Relaxed structures from a DFT study of the reaction O-SnMe3* + H2O → O-SnMe2(OH)* + CH4 (co-reactant's ligand exchange; following O-H* + SnMe4 → O-SnMe3* + CH4; the grafted Sn is bonded to one O of the surface) on amorphous InGaZnO4 with 6.9 OH per nm²

They can include metastable forms and reference structures, such as a clean host or a free molecule. Learned potentials proposed many of the starting structures, and made any amorphous part.

A slab (C3Ga12H22In12O55SnZn12), relaxed in r2SCAN+rVV10 with the first 49 atoms held:
117
Lattice="10.829 0 0 0.3179 10.7511 0 0 0 27.5" pbc="T T F"
H 6.159 1.301 6.038
H 9.985 6.903 6
O 6.706 1.677 6.732
H 1.831 8.44 6.737
O 10.09 6.826 6.95
O 8.868 9.608 7.05
H 6.772 5.285 7.134
O 2.513 8.651 7.381
H 3.297 10.146 7.561
Zn 3.717 7.121 7.902
Zn 6.086 3.032 8.03
O 6.423 4.947 7.963
O 2.601 5.678 8.016
In 7.698 0.346 8.124
Zn 0.766 6.134 8.088
Ga 9.493 8.29 8.071
O 3.888 10.652 8.162
O 5.386 7.717 8.442
O 4.489 2.702 9.114
O 0.259 7.92 9.051
O 1.716 3.176 9.243
Zn 1.709 9.127 9.236
Ga 4.83 9.322 9.173
O 7.258 2.042 9.269
In 2.622 1.39 9.402
H 9.552 5.044 9.396
O 10.501 5.272 9.447
O 6.345 10.305 9.376
O 8.415 7.617 9.45
In 3.377 4.463 9.578
In 6.727 6.307 9.645
O 9.246 10.389 9.787
O 0.994 0.127 9.881
O 3.435 8.629 10.243
In 5.629 1.426 10.6
O 8.09 4.944 10.619
O 4.987 5.459 10.582
Ga 10.218 0.599 10.681
O 9.913 2.411 10.734
Zn 8.079 2.971 10.749
In 10.23 7.105 10.838
In 7.68 9.351 10.783
In 0.573 3.853 10.89
O 3.678 0.929 11.12
O 2.184 5.177 11.183
Zn 4.381 7.154 11.381
O 6.287 7.765 11.385
O 6.467 2.804 11.964
Zn 2.419 8.977 11.968
O 0.566 8.505 11.879
O 6.583 0.074 11.975
O 1.53 2.357 12.12
O 10.401 5.543 12.215
Zn 5.669 4.571 12.299
Ga 8.678 4.984 12.431
O 8.768 8.323 12.439
O 9.96 0.347 12.522
Ga 2.889 1.19 12.856
O 3.298 7.318 12.904
Ga 7.122 7.544 13.085
Ga 10.28 9.341 13.076
O 8.912 3.312 13.195
O 7.184 5.717 13.218
In 2.305 5.429 13.277
O 3.046 10.106 13.327
In 10.752 2.179 13.462
In 6.523 1.261 13.598
O 4.252 4.6 13.658
O 4.44 1.648 13.867
Zn 4.096 8.612 14.147
O 5.997 8.468 14.201
O 1.634 1.337 14.452
O 0.978 4.058 14.529
Ga 4.697 3.233 14.777
O 1.33 6.577 14.837
O 10.817 9.63 14.818
O 6.585 2.945 15.002
Ga 8.387 3.35 14.992
O 7.396 0.041 15.084
Zn 1.899 10.306 15.19
H 1.862 7.272 15.281
O 9.701 2.093 15.423
O 8.392 7.913 15.423
O 9.11 4.91 15.59
Ga 7.037 9.162 15.563
Zn 9.212 0.297 15.725
O 2.9 8.687 15.729
Ga 0.209 5.332 15.753
In 1.63 2.585 16.078
Zn 10.307 8.411 16.212
O 3.677 3.185 16.317
Ga 8.496 6.401 16.498
H 3.35 8.718 16.58
H 4.414 6.329 16.774
O 10.319 6.678 16.939
O 1.471 0.7 17.027
O 6.125 9.021 17.135
O 0.932 4.245 17.197
O 9.971 10.029 17.338
H 0.667 0.478 17.517
H 6.474 2.565 17.454
O 7.124 6.211 17.629
H 6.003 9.863 17.581
C 3.96 6.072 17.731
H 2.883 6.237 17.694
H 6.676 7.069 17.699
H 0.365 4.2 17.971
H 9.317 9.942 18.036
Sn 4.295 3.996 18.096
C 6.254 3.165 18.339
H 6.976 3.973 18.428
H 4.41 6.687 18.509
H 2.551 2.165 19.074
H 6.271 2.535 19.228
C 2.938 3.095 19.498
H 2.111 3.765 19.725
H 3.47 2.858 20.42

A slab (C3Ga12H22In12O55SnZn12), relaxed in r2SCAN+rVV10 with the first 49 atoms held:
117
Lattice="10.829 0 0 0.3179 10.7511 0 0 0 27.5" pbc="T T F"
H 6.159 1.301 6.038
H 9.985 6.903 6
O 6.706 1.677 6.732
H 1.831 8.44 6.737
O 10.09 6.826 6.95
O 8.868 9.608 7.05
H 6.772 5.285 7.134
O 2.513 8.651 7.381
H 3.297 10.146 7.561
Zn 3.717 7.121 7.902
Zn 6.086 3.032 8.03
O 6.423 4.947 7.963
O 2.601 5.678 8.016
In 7.698 0.346 8.124
Zn 0.766 6.134 8.088
Ga 9.493 8.29 8.071
O 3.888 10.652 8.162
O 5.386 7.717 8.442
O 4.489 2.702 9.114
O 0.259 7.92 9.051
O 1.716 3.176 9.243
Zn 1.709 9.127 9.236
Ga 4.83 9.322 9.173
O 7.258 2.042 9.269
In 2.622 1.39 9.402
H 9.552 5.044 9.396
O 10.501 5.272 9.447
O 6.345 10.305 9.376
O 8.415 7.617 9.45
In 3.377 4.463 9.578
In 6.727 6.307 9.645
O 9.246 10.389 9.787
O 0.994 0.127 9.881
O 3.435 8.629 10.243
In 5.629 1.426 10.6
O 8.09 4.944 10.619
O 4.987 5.459 10.582
Ga 10.218 0.599 10.681
O 9.913 2.411 10.734
Zn 8.079 2.971 10.749
In 10.23 7.105 10.838
In 7.68 9.351 10.783
In 0.573 3.853 10.89
O 3.678 0.929 11.12
O 2.184 5.177 11.183
Zn 4.381 7.154 11.381
O 6.287 7.765 11.385
O 6.467 2.804 11.964
Zn 2.419 8.977 11.968
O 0.566 8.504 11.881
O 6.58 0.075 11.967
O 1.533 2.36 12.118
O 10.401 5.545 12.216
Zn 5.673 4.571 12.301
Ga 8.676 4.991 12.429
O 8.768 8.322 12.437
O 9.962 0.344 12.52
Ga 2.888 1.188 12.854
O 3.301 7.319 12.906
Ga 7.119 7.556 13.096
Ga 10.275 9.338 13.077
O 8.913 3.316 13.188
O 7.185 5.723 13.222
In 2.316 5.429 13.277
O 3.046 10.106 13.323
In 10.748 2.174 13.449
In 6.516 1.248 13.6
O 4.257 4.596 13.663
O 4.437 1.646 13.867
Zn 4.098 8.62 14.148
O 5.996 8.483 14.207
O 1.629 1.329 14.443
O 0.972 4.058 14.527
Ga 4.697 3.226 14.78
O 10.817 9.62 14.818
O 1.365 6.565 14.86
O 7.416 0.009 15.033
O 6.584 2.94 15.011
Ga 8.388 3.337 14.98
Zn 1.892 10.297 15.181
H 1.886 7.268 15.304
O 9.709 2.088 15.414
O 8.374 7.89 15.411
O 9.116 4.885 15.61
Ga 7.026 9.165 15.598
Zn 9.201 0.296 15.719
O 2.919 8.707 15.744
Ga 0.225 5.33 15.756
In 1.599 2.572 16.067
Zn 10.291 8.421 16.22
O 3.648 3.192 16.306
Ga 8.514 6.399 16.476
H 3.388 8.803 16.581
H 4.393 6.366 16.821
O 10.328 6.678 16.934
O 1.42 0.698 17.021
O 0.949 4.246 17.204
O 6.193 9.185 17.197
O 9.902 10.022 17.342
H 0.618 0.485 17.518
H 6.808 3.553 17.529
O 7.143 6.332 17.642
H 6.279 8.302 17.584
H 2.85 6.317 17.722
C 3.918 6.105 17.767
H 0.38 4.199 17.977
H 9.174 9.926 17.963
Sn 4.184 4.012 18.092
H 7.213 5.612 18.274
H 6.109 2.151 18.35
C 6.171 3.24 18.354
H 4.386 6.686 18.561
H 2.443 2.166 19.027
H 6.594 3.566 19.307
C 2.877 3.051 19.496
H 2.086 3.724 19.822
H 3.455 2.729 20.362

A slab (C3Ga12H22In12O55SnZn12), relaxed in r2SCAN+rVV10 with the first 49 atoms held:
117
Lattice="10.829 0 0 0.3179 10.7511 0 0 0 27.5" pbc="T T F"
H 6.159 1.301 6.038
H 9.985 6.903 6
O 6.706 1.677 6.732
H 1.831 8.44 6.737
O 10.09 6.826 6.95
O 8.868 9.608 7.05
H 6.772 5.285 7.134
O 2.513 8.651 7.381
H 3.297 10.146 7.561
Zn 3.717 7.121 7.902
Zn 6.086 3.032 8.03
O 6.423 4.947 7.963
O 2.601 5.678 8.016
In 7.698 0.346 8.124
Zn 0.766 6.134 8.088
Ga 9.493 8.29 8.071
O 3.888 10.652 8.162
O 5.386 7.717 8.442
O 4.489 2.702 9.114
O 0.259 7.92 9.051
O 1.716 3.176 9.243
Zn 1.709 9.127 9.236
Ga 4.83 9.322 9.173
O 7.258 2.042 9.269
In 2.622 1.39 9.402
H 9.552 5.044 9.396
O 10.501 5.272 9.447
O 6.345 10.305 9.376
O 8.415 7.617 9.45
In 3.377 4.463 9.578
In 6.727 6.307 9.645
O 9.246 10.389 9.787
O 0.994 0.127 9.881
O 3.435 8.629 10.243
In 5.629 1.426 10.6
O 8.09 4.944 10.619
O 4.987 5.459 10.582
Ga 10.218 0.599 10.681
O 9.913 2.411 10.734
Zn 8.079 2.971 10.749
In 10.23 7.105 10.838
In 7.68 9.351 10.783
In 0.573 3.853 10.89
O 3.678 0.929 11.12
O 2.184 5.177 11.183
Zn 4.381 7.154 11.381
O 6.287 7.765 11.385
O 6.467 2.804 11.964
Zn 2.419 8.977 11.968
O 0.566 8.504 11.88
O 6.581 0.075 11.967
O 1.532 2.361 12.119
O 10.401 5.545 12.216
Zn 5.673 4.572 12.299
Ga 8.676 4.99 12.429
O 8.767 8.322 12.439
O 9.961 0.345 12.52
Ga 2.887 1.188 12.854
O 3.301 7.319 12.906
Ga 7.118 7.554 13.094
Ga 10.276 9.339 13.077
O 8.915 3.318 13.192
O 7.185 5.723 13.223
In 2.314 5.43 13.276
O 3.045 10.105 13.323
In 10.749 2.175 13.452
In 6.518 1.247 13.6
O 4.257 4.598 13.66
O 4.438 1.646 13.864
Zn 4.098 8.619 14.15
O 5.997 8.481 14.207
O 1.63 1.33 14.445
O 0.974 4.058 14.529
Ga 4.698 3.226 14.775
O 10.818 9.62 14.818
O 1.358 6.569 14.857
O 7.416 0.007 15.035
O 6.584 2.941 15.008
Ga 8.388 3.339 14.985
Zn 1.894 10.298 15.184
H 1.885 7.265 15.304
O 9.707 2.088 15.416
O 8.374 7.887 15.419
O 9.115 4.887 15.619
Ga 7.025 9.163 15.599
Zn 9.201 0.296 15.721
O 2.921 8.707 15.746
Ga 0.226 5.329 15.758
In 1.607 2.573 16.069
Zn 10.296 8.42 16.219
O 3.655 3.189 16.303
Ga 8.521 6.401 16.491
H 3.396 8.806 16.58
H 4.421 6.353 16.821
O 10.336 6.678 16.94
O 1.426 0.699 17.023
O 0.955 4.246 17.205
O 6.178 9.181 17.191
O 9.909 10.021 17.341
H 0.624 0.485 17.518
H 6.874 3.67 17.584
H 6.281 8.305 17.589
H 2.871 6.285 17.71
O 7.163 6.343 17.675
C 3.941 6.086 17.763
H 0.389 4.202 17.981
H 9.188 9.927 17.971
H 6.169 2.143 18.145
Sn 4.22 3.995 18.087
C 6.208 3.22 18.317
H 7.307 5.713 18.386
H 4.395 6.674 18.56
H 2.485 2.144 19.024
H 6.579 3.406 19.326
C 2.913 3.035 19.49
H 2.116 3.707 19.803
H 3.484 2.722 20.365

A slab (C3Ga12H22In12O55SnZn12), relaxed in r2SCAN+rVV10 with the first 49 atoms held:
117
Lattice="10.829 0 0 0.3179 10.7511 0 0 0 27.5" pbc="T T F"
H 6.159 1.301 6.038
H 9.985 6.903 6
O 6.706 1.677 6.732
H 1.832 8.44 6.737
O 10.09 6.826 6.95
O 8.868 9.608 7.05
H 6.772 5.285 7.134
O 2.513 8.651 7.381
H 3.297 10.146 7.561
Zn 3.717 7.121 7.902
Zn 6.086 3.032 8.03
O 6.423 4.947 7.963
O 2.601 5.678 8.016
In 7.698 0.346 8.124
Zn 0.766 6.134 8.088
Ga 9.493 8.29 8.071
O 3.888 10.652 8.162
O 5.386 7.717 8.442
O 4.489 2.702 9.114
O 0.259 7.92 9.051
O 1.716 3.176 9.243
Zn 1.709 9.127 9.236
Ga 4.83 9.322 9.173
O 7.258 2.042 9.269
In 2.622 1.39 9.402
H 9.552 5.044 9.396
O 10.501 5.272 9.447
O 8.415 7.617 9.45
O 6.345 10.305 9.376
In 3.377 4.463 9.578
In 6.727 6.307 9.645
O 9.246 10.39 9.787
O 0.994 0.127 9.881
O 3.435 8.628 10.243
In 5.629 1.426 10.6
O 8.09 4.944 10.619
O 4.987 5.459 10.582
Ga 10.218 0.599 10.681
O 9.913 2.411 10.734
Zn 8.079 2.971 10.749
In 10.23 7.105 10.838
In 7.68 9.351 10.783
In 0.573 3.853 10.89
O 3.678 0.929 11.12
O 2.184 5.177 11.183
Zn 4.381 7.154 11.381
O 6.286 7.765 11.385
O 6.467 2.804 11.964
Zn 2.419 8.978 11.968
O 0.567 8.505 11.879
O 6.584 0.075 11.975
O 1.53 2.357 12.119
O 10.401 5.543 12.214
Zn 5.67 4.571 12.298
Ga 8.678 4.984 12.431
O 8.768 8.323 12.438
O 9.961 0.347 12.522
Ga 2.888 1.19 12.857
O 3.299 7.318 12.903
Ga 7.122 7.544 13.085
Ga 10.281 9.341 13.076
O 8.912 3.313 13.196
O 7.184 5.717 13.218
In 2.306 5.429 13.277
O 3.047 10.105 13.327
In 10.752 2.18 13.462
In 6.525 1.26 13.599
O 4.251 4.598 13.655
O 4.441 1.647 13.864
Zn 4.097 8.613 14.147
O 5.999 8.468 14.201
O 1.635 1.337 14.451
O 0.978 4.058 14.529
Ga 4.699 3.232 14.774
O 1.329 6.578 14.836
O 10.818 9.631 14.818
O 6.584 2.946 15.002
Ga 8.386 3.35 14.994
O 7.396 0.04 15.086
Zn 1.899 10.305 15.19
H 1.863 7.271 15.281
O 9.702 2.093 15.422
O 8.394 7.912 15.422
O 9.111 4.908 15.595
Ga 7.038 9.16 15.565
Zn 9.212 0.298 15.728
O 2.902 8.687 15.729
Ga 0.211 5.332 15.754
In 1.631 2.585 16.077
Zn 10.31 8.411 16.211
O 3.677 3.184 16.313
Ga 8.5 6.402 16.5
H 3.352 8.717 16.58
H 4.424 6.328 16.805
O 10.324 6.678 16.939
O 1.473 0.699 17.025
O 6.125 9.016 17.136
O 0.937 4.246 17.197
O 9.972 10.028 17.338
H 0.671 0.476 17.517
H 6.381 2.355 17.558
O 7.133 6.216 17.638
H 6.004 9.856 17.586
H 2.891 6.219 17.72
H 6.684 7.072 17.707
C 3.968 6.056 17.757
H 0.374 4.203 17.975
H 9.322 9.941 18.04
H 7.004 3.923 18.149
Sn 4.306 3.976 18.095
C 6.266 3.14 18.307
H 4.415 6.661 18.544
H 2.542 2.149 19.045
H 6.374 2.719 19.307
C 2.954 3.057 19.49
H 2.145 3.737 19.751
H 3.494 2.781 20.397

A slab (C3Ga12H24In12O56SnZn12), relaxed in r2SCAN+rVV10 with the first 49 atoms held:
120
Lattice="10.829 0 0 0.3179 10.7511 0 0 0 27.5" pbc="T T F"
H 6.159 1.301 6.038
H 9.985 6.903 6
O 6.706 1.677 6.732
H 1.832 8.44 6.737
O 10.09 6.826 6.95
O 8.868 9.608 7.05
H 6.772 5.285 7.134
O 2.513 8.651 7.381
H 3.297 10.146 7.561
Zn 3.717 7.121 7.902
Zn 6.086 3.032 8.03
O 6.423 4.947 7.963
O 2.601 5.678 8.016
In 7.698 0.346 8.124
Zn 0.766 6.134 8.088
Ga 9.493 8.29 8.071
O 3.888 10.652 8.162
O 5.386 7.717 8.442
O 4.489 2.702 9.114
O 0.259 7.92 9.051
O 1.716 3.176 9.243
Zn 1.709 9.127 9.236
Ga 4.83 9.322 9.173
O 7.258 2.042 9.269
In 2.622 1.39 9.402
H 9.552 5.044 9.396
O 10.501 5.272 9.447
O 8.415 7.617 9.45
O 6.345 10.305 9.376
In 3.377 4.463 9.578
In 6.727 6.307 9.645
O 9.246 10.39 9.787
O 0.994 0.127 9.881
O 3.435 8.628 10.243
In 5.629 1.426 10.6
O 8.09 4.944 10.619
O 4.987 5.459 10.582
Ga 10.218 0.599 10.681
O 9.913 2.411 10.734
Zn 8.079 2.971 10.749
In 10.23 7.105 10.838
In 7.68 9.351 10.783
In 0.573 3.853 10.89
O 3.678 0.929 11.12
O 2.184 5.177 11.183
Zn 4.381 7.154 11.381
O 6.286 7.765 11.385
O 6.467 2.804 11.964
Zn 2.419 8.978 11.968
O 0.566 8.508 11.881
O 6.565 0.072 11.965
O 1.533 2.35 12.118
O 10.397 5.532 12.21
Zn 5.685 4.589 12.283
Ga 8.674 4.98 12.436
O 8.769 8.326 12.413
O 9.962 0.349 12.518
Ga 2.885 1.193 12.846
O 3.305 7.328 12.909
Ga 7.134 7.559 13.129
Ga 10.262 9.341 13.07
O 8.903 3.292 13.186
O 7.176 5.719 13.21
In 2.304 5.44 13.264
O 3.046 10.112 13.326
In 10.75 2.174 13.457
In 6.561 1.273 13.575
O 4.249 4.587 13.624
O 4.441 1.625 13.909
O 5.975 8.485 14.237
Zn 4.08 8.621 14.187
O 1.633 1.332 14.462
O 0.977 4.044 14.509
Ga 4.722 3.258 14.764
O 1.266 6.572 14.768
O 10.809 9.638 14.807
O 7.462 0.021 14.979
O 6.588 2.942 15
Ga 8.392 3.327 14.989
Zn 1.876 10.272 15.113
H 1.794 7.278 15.215
O 8.376 7.85 15.237
H 4.316 0.623 15.364
O 9.723 2.094 15.433
O 9.107 4.898 15.541
Ga 7.087 9.174 15.551
Ga 0.186 5.332 15.713
O 2.741 8.58 15.682
Zn 9.215 0.311 15.762
O 4.339 0.017 16.142
In 1.636 2.619 16.058
Zn 10.278 8.404 16.17
O 3.681 3.228 16.29
Ga 8.473 6.401 16.406
H 3.146 8.595 16.555
H 3.569 0.272 16.678
H 4.472 6.369 16.751
O 10.286 6.677 16.89
O 1.643 0.718 17.027
O 0.916 4.265 17.175
O 6.709 9.053 17.327
O 9.784 9.945 17.325
O 7.109 6.201 17.541
H 6.023 9.705 17.51
H 2.915 6.25 17.635
H 0.988 0.504 17.701
H 6.277 2.203 17.714
C 3.995 6.104 17.694
H 6.759 7.095 17.694
H 7.026 3.829 17.849
H 8.966 9.787 17.814
H 0.342 4.233 17.945
Sn 4.344 4.029 18.06
C 6.283 3.149 18.256
H 4.419 6.717 18.489
H 2.554 2.258 19.064
H 6.49 2.971 19.311
C 2.985 3.168 19.485
H 2.188 3.869 19.729
H 3.522 2.903 20.396

A slab (C3Ga12H24In12O56SnZn12), relaxed in r2SCAN+rVV10 with the first 49 atoms held:
120
Lattice="10.829 0 0 0.3179 10.7511 0 0 0 27.5" pbc="T T F"
H 6.159 1.301 6.038
H 9.985 6.903 6
O 6.706 1.677 6.732
H 1.832 8.44 6.737
O 10.09 6.826 6.95
O 8.868 9.608 7.05
H 6.772 5.285 7.134
O 2.513 8.651 7.381
H 3.297 10.146 7.561
Zn 3.717 7.121 7.902
Zn 6.086 3.032 8.03
O 6.423 4.947 7.963
O 2.601 5.678 8.016
In 7.698 0.346 8.124
Zn 0.766 6.134 8.088
Ga 9.493 8.29 8.071
O 3.888 10.652 8.162
O 5.386 7.717 8.442
O 4.489 2.702 9.114
O 0.259 7.92 9.051
O 1.716 3.176 9.243
Zn 1.709 9.127 9.236
Ga 4.83 9.322 9.173
O 7.258 2.042 9.269
In 2.622 1.39 9.402
H 9.552 5.044 9.396
O 10.501 5.272 9.447
O 8.415 7.617 9.45
O 6.345 10.305 9.376
In 3.377 4.463 9.578
In 6.727 6.307 9.645
O 9.246 10.39 9.787
O 0.994 0.127 9.881
O 3.435 8.628 10.243
In 5.629 1.426 10.6
O 8.09 4.944 10.619
O 4.987 5.459 10.582
Ga 10.218 0.599 10.681
O 9.913 2.411 10.734
Zn 8.079 2.971 10.749
In 10.23 7.105 10.838
In 7.68 9.351 10.783
In 0.573 3.853 10.89
O 3.678 0.929 11.12
O 2.184 5.177 11.183
Zn 4.381 7.154 11.381
O 6.286 7.765 11.385
O 6.467 2.804 11.964
Zn 2.419 8.978 11.968
O 0.568 8.501 11.882
O 6.57 0.069 11.966
O 1.539 2.36 12.118
O 10.397 5.539 12.216
Zn 5.671 4.576 12.3
Ga 8.675 4.979 12.435
O 8.768 8.326 12.42
O 9.964 0.347 12.518
Ga 2.895 1.19 12.856
O 3.308 7.318 12.912
Ga 7.129 7.548 13.104
Ga 10.271 9.341 13.071
O 8.907 3.299 13.192
O 7.178 5.715 13.215
In 2.312 5.429 13.278
O 3.049 10.107 13.321
In 10.754 2.177 13.45
In 6.547 1.268 13.579
O 4.253 4.587 13.665
O 4.452 1.626 13.874
O 5.995 8.477 14.239
Zn 4.092 8.622 14.155
O 1.631 1.334 14.448
O 0.992 4.058 14.527
Ga 4.706 3.218 14.773
O 1.349 6.573 14.85
O 10.826 9.625 14.807
O 7.49 0.031 14.985
O 6.591 2.931 15.009
Ga 8.394 3.329 14.996
Zn 1.883 10.298 15.16
H 1.877 7.261 15.308
O 8.418 7.855 15.272
O 9.738 2.102 15.428
Ga 7.138 9.172 15.512
O 9.124 4.89 15.569
Ga 0.217 5.329 15.749
O 2.894 8.702 15.746
Zn 9.26 0.319 15.769
In 1.603 2.578 16.079
Zn 10.294 8.396 16.171
O 3.699 3.084 16.326
Ga 8.491 6.393 16.428
H 3.345 8.875 16.581
H 4.252 0.851 16.713
H 4.365 6.229 16.838
O 10.301 6.675 16.914
O 1.275 0.717 17.042
O 0.933 4.249 17.198
O 6.452 9.156 17.218
O 9.601 9.892 17.314
O 4.071 0.165 17.369
H 5.171 10.315 17.358
O 7.089 6.207 17.52
H 2.058 0.47 17.557
H 6.665 7.075 17.603
H 6.422 2.2 17.673
C 3.957 5.945 17.809
H 2.878 6.093 17.82
H 7.158 9.475 17.796
H 7.054 3.862 17.917
H 10.265 10.219 17.932
H 0.345 4.197 17.958
Sn 4.359 3.868 18.113
C 6.354 3.109 18.271
H 4.432 6.549 18.581
H 6.561 2.873 19.315
H 3.26 1.794 19.43
H 2.043 3.092 19.357
C 3.094 2.866 19.526
H 3.36 3.178 20.536

A slab (C3Ga12H24In12O56SnZn12), relaxed in r2SCAN+rVV10 with the first 49 atoms held:
120
Lattice="10.829 0 0 0.3179 10.7511 0 0 0 27.5" pbc="T T F"
H 6.159 1.301 6.038
H 9.985 6.903 6
O 6.706 1.677 6.732
H 1.832 8.44 6.737
O 10.09 6.826 6.95
O 8.868 9.608 7.05
H 6.772 5.285 7.134
O 2.513 8.651 7.381
H 3.297 10.146 7.561
Zn 3.717 7.121 7.902
Zn 6.086 3.032 8.03
O 6.423 4.947 7.963
O 2.601 5.678 8.016
In 7.698 0.346 8.124
Zn 0.766 6.134 8.088
Ga 9.493 8.29 8.071
O 3.888 10.652 8.162
O 5.386 7.717 8.442
O 4.489 2.702 9.114
O 0.259 7.92 9.051
O 1.716 3.176 9.243
Zn 1.709 9.127 9.236
Ga 4.83 9.322 9.173
O 7.258 2.042 9.269
In 2.622 1.39 9.402
H 9.552 5.044 9.396
O 10.501 5.272 9.447
O 8.415 7.617 9.45
O 6.345 10.305 9.376
In 3.377 4.463 9.578
In 6.727 6.307 9.645
O 9.246 10.39 9.787
O 0.994 0.127 9.881
O 3.435 8.628 10.243
In 5.629 1.426 10.6
O 8.09 4.944 10.619
O 4.987 5.459 10.582
Ga 10.218 0.599 10.681
O 9.913 2.411 10.734
Zn 8.079 2.971 10.749
In 10.23 7.105 10.838
In 7.68 9.351 10.783
In 0.573 3.853 10.89
O 3.678 0.929 11.12
O 2.184 5.177 11.183
Zn 4.381 7.154 11.381
O 6.286 7.765 11.385
O 6.467 2.804 11.964
Zn 2.419 8.978 11.968
O 0.566 8.504 11.882
O 6.573 0.072 11.968
O 1.537 2.359 12.123
O 10.397 5.538 12.214
Zn 5.669 4.575 12.305
Ga 8.672 4.985 12.434
O 8.764 8.323 12.422
O 9.96 0.346 12.518
Ga 2.892 1.188 12.851
O 3.302 7.315 12.905
Ga 7.121 7.558 13.107
Ga 10.264 9.338 13.07
O 8.905 3.302 13.187
O 7.179 5.723 13.222
In 2.31 5.429 13.276
O 3.069 10.105 13.313
In 10.749 2.174 13.45
In 6.525 1.268 13.586
O 4.258 4.602 13.678
O 4.439 1.649 13.865
O 5.989 8.469 14.246
Zn 4.082 8.592 14.18
O 1.616 1.312 14.453
O 0.985 4.046 14.523
Ga 4.693 3.222 14.787
O 1.33 6.569 14.833
O 10.813 9.63 14.805
O 7.448 0.033 15
O 6.586 2.949 15.015
Ga 8.393 3.335 14.986
Zn 1.9 10.263 15.115
H 1.857 7.282 15.271
O 8.412 7.89 15.307
O 9.725 2.101 15.429
O 9.121 4.906 15.55
Ga 7.094 9.181 15.563
Zn 9.226 0.305 15.722
Ga 0.22 5.327 15.743
O 2.828 8.646 15.703
In 1.61 2.57 16.068
Zn 10.335 8.415 16.206
O 3.663 3.151 16.323
Ga 8.517 6.413 16.419
H 4.304 6.257 16.631
H 3.21 8.806 16.604
O 10.306 6.678 16.925
O 1.526 0.712 17.078
O 0.946 4.249 17.186
H 6.349 6.068 17.229
O 6.451 9.249 17.259
O 9.929 10.012 17.323
H 6.504 2.72 17.464
H 0.718 0.48 17.557
C 3.955 6.056 17.648
O 7.174 6.365 17.624
H 6.564 8.365 17.645
H 2.886 6.266 17.676
H 4.752 9.677 17.778
H 3.348 10.409 17.837
H 0.414 4.225 17.986
O 3.807 9.57 18.012
H 9.207 9.921 17.953
Sn 4.219 3.98 18.108
H 4.464 6.719 18.347
C 6.2 3.211 18.39
H 6.892 4.019 18.625
H 2.326 2.302 19.073
H 6.183 2.48 19.198
C 2.843 3.15 19.525
H 2.119 3.898 19.843
H 3.397 2.79 20.392

A slab (C3Ga12H24In12O56SnZn12), relaxed in r2SCAN+rVV10 with the first 49 atoms held:
120
Lattice="10.829 0 0 0.3179 10.7511 0 0 0 27.5" pbc="T T F"
H 6.159 1.301 6.038
H 9.985 6.903 6
O 6.706 1.677 6.732
H 1.832 8.44 6.737
O 10.09 6.826 6.95
O 8.868 9.608 7.05
H 6.772 5.285 7.134
O 2.513 8.651 7.381
H 3.297 10.146 7.561
Zn 3.717 7.121 7.902
Zn 6.086 3.032 8.03
O 6.423 4.947 7.963
O 2.601 5.678 8.016
In 7.698 0.346 8.124
Zn 0.766 6.134 8.088
Ga 9.493 8.29 8.071
O 3.888 10.652 8.162
O 5.386 7.717 8.442
O 4.489 2.702 9.114
O 0.259 7.92 9.051
O 1.716 3.176 9.243
Zn 1.709 9.127 9.236
Ga 4.83 9.322 9.173
O 7.258 2.042 9.269
In 2.622 1.39 9.402
H 9.552 5.044 9.396
O 10.501 5.272 9.447
O 8.415 7.617 9.45
O 6.345 10.305 9.376
In 3.377 4.463 9.578
In 6.727 6.307 9.645
O 9.246 10.39 9.787
O 0.994 0.127 9.881
O 3.435 8.628 10.243
In 5.629 1.426 10.6
O 8.09 4.944 10.619
O 4.987 5.459 10.582
Ga 10.218 0.599 10.681
O 9.913 2.411 10.734
Zn 8.079 2.971 10.749
In 10.23 7.105 10.838
In 7.68 9.351 10.783
In 0.573 3.853 10.89
O 3.678 0.929 11.12
O 2.184 5.177 11.183
Zn 4.381 7.154 11.381
O 6.286 7.765 11.385
O 6.467 2.804 11.964
Zn 2.419 8.978 11.968
O 0.565 8.509 11.879
O 6.579 0.075 11.97
O 1.533 2.361 12.139
O 10.401 5.541 12.213
Zn 5.675 4.574 12.298
Ga 8.676 4.987 12.433
O 8.764 8.321 12.428
O 9.966 0.35 12.521
Ga 2.895 1.202 12.853
O 3.298 7.323 12.905
Ga 7.12 7.554 13.102
Ga 10.261 9.34 13.066
O 8.913 3.314 13.194
O 7.182 5.723 13.216
In 2.309 5.428 13.277
O 3.057 10.114 13.312
In 10.749 2.183 13.475
In 6.522 1.257 13.597
O 4.255 4.602 13.655
O 4.436 1.656 13.867
O 5.992 8.48 14.221
Zn 4.093 8.595 14.167
O 1.62 1.323 14.486
O 0.986 4.055 14.53
Ga 4.709 3.24 14.778
O 1.329 6.576 14.831
O 10.808 9.627 14.803
O 7.413 0.019 15.039
O 6.587 2.944 14.999
Ga 8.386 3.349 14.994
Zn 1.884 10.254 15.055
H 1.857 7.27 15.283
O 9.702 2.093 15.425
O 8.405 7.898 15.372
O 9.119 4.908 15.581
Ga 7.057 9.154 15.588
Zn 9.197 0.302 15.725
O 2.867 8.699 15.721
Ga 0.211 5.336 15.753
In 1.654 2.605 16.084
Zn 10.304 8.416 16.207
O 3.691 3.2 16.317
Ga 8.499 6.403 16.48
H 3.256 8.861 16.6
H 4.448 6.363 16.757
O 10.32 6.684 16.931
O 1.495 0.79 17.167
O 0.947 4.265 17.196
O 6.411 9.002 17.267
O 9.971 10.036 17.331
H 0.628 0.551 17.529
H 5.603 9.5 17.462
O 7.128 6.211 17.606
C 4 6.097 17.715
H 2.923 6.261 17.685
H 6.71 7.089 17.677
H 6.279 2.189 17.773
H 3.057 10.644 17.789
H 7.023 3.82 17.854
H 0.395 4.227 17.982
H 9.274 9.942 17.988
O 3.794 10.011 18.014
Sn 4.343 4.023 18.083
C 6.284 3.151 18.286
H 4.455 6.71 18.491
H 3.652 9.757 18.928
H 2.501 2.294 19.085
H 6.5 3.002 19.344
C 2.988 3.171 19.518
H 2.23 3.898 19.808
H 3.539 2.855 20.405
